Relaxed point defects in V2C (P-3m1)

Each is one defect in a periodic cell, named by the atoms that it adds and removes. Nearby atoms may have rearranged, and its site needn't be the most stable one. Unless it was free, the lattice is the bulk crystal's, which may come from another functional.

One interstitial He atom (C18HeV36), relaxed in r2SCAN with the lattice free:
55
Lattice="-4.3279 -7.4962 0 0 14.9923 0 0 -19.9898 -9.0248" pbc="T T T"
C -2.888 -19.991 -9.004
C -2.885 -14.992 -8.997
C 0 -14.99 -9.004
C -1.44 -12.495 -9.004
C 0 -9.995 -8.997
C -1.443 -7.496 -8.997
V 0 -3.332 -8.007
V -2.882 -18.327 -7.858
V -1.439 -15.827 -7.858
V -2.884 -13.322 -7.858
V 0 -13.327 -7.856
V -1.446 -10.831 -7.858
V -2.889 -8.33 -7.858
V -1.444 -5.826 -7.858
V 0 -8.329 -7.848
He 0 -3.332 -6.305
V -2.886 -16.658 -5.628
V -1.451 -14.164 -5.643
V -2.799 -11.711 -5.587
V 0 -11.651 -5.643
V -1.442 -9.161 -5.628
V -2.877 -6.668 -5.643
V 0 -6.664 -5.628
V -1.529 -4.215 -5.587
V 0 -1.566 -5.587
C -2.885 -9.995 -4.486
C -1.441 -7.497 -4.484
C -2.905 -5.009 -4.466
C 0 -4.997 -4.486
C -1.443 -2.499 -4.486
C -2.887 -0.001 -4.484
C 0 0.023 -4.466
C -1.423 2.487 -4.466
C 0 4.999 -4.484
V 0 1.666 -3.353
V -2.878 -8.331 -3.338
V -1.437 -5.835 -3.338
V -2.887 -3.325 -3.338
V 0 -3.332 -3.347
V -1.45 -0.835 -3.338
V -2.89 1.661 -3.338
V -1.441 4.172 -3.338
V 0 6.663 -3.34
V -2.871 -6.671 -1.142
V -1.437 -4.161 -1.123
V -2.885 -1.666 -1.118
V 0 -1.672 -1.123
V -1.457 0.825 -1.142
V -2.891 3.335 -1.123
V 0 3.348 -1.142
V -1.443 5.83 -1.118
V 0 8.329 -1.118
C -2.874 -4.991 -0.015
C 0 -0.013 -0.015
C -1.454 2.505 -0.015
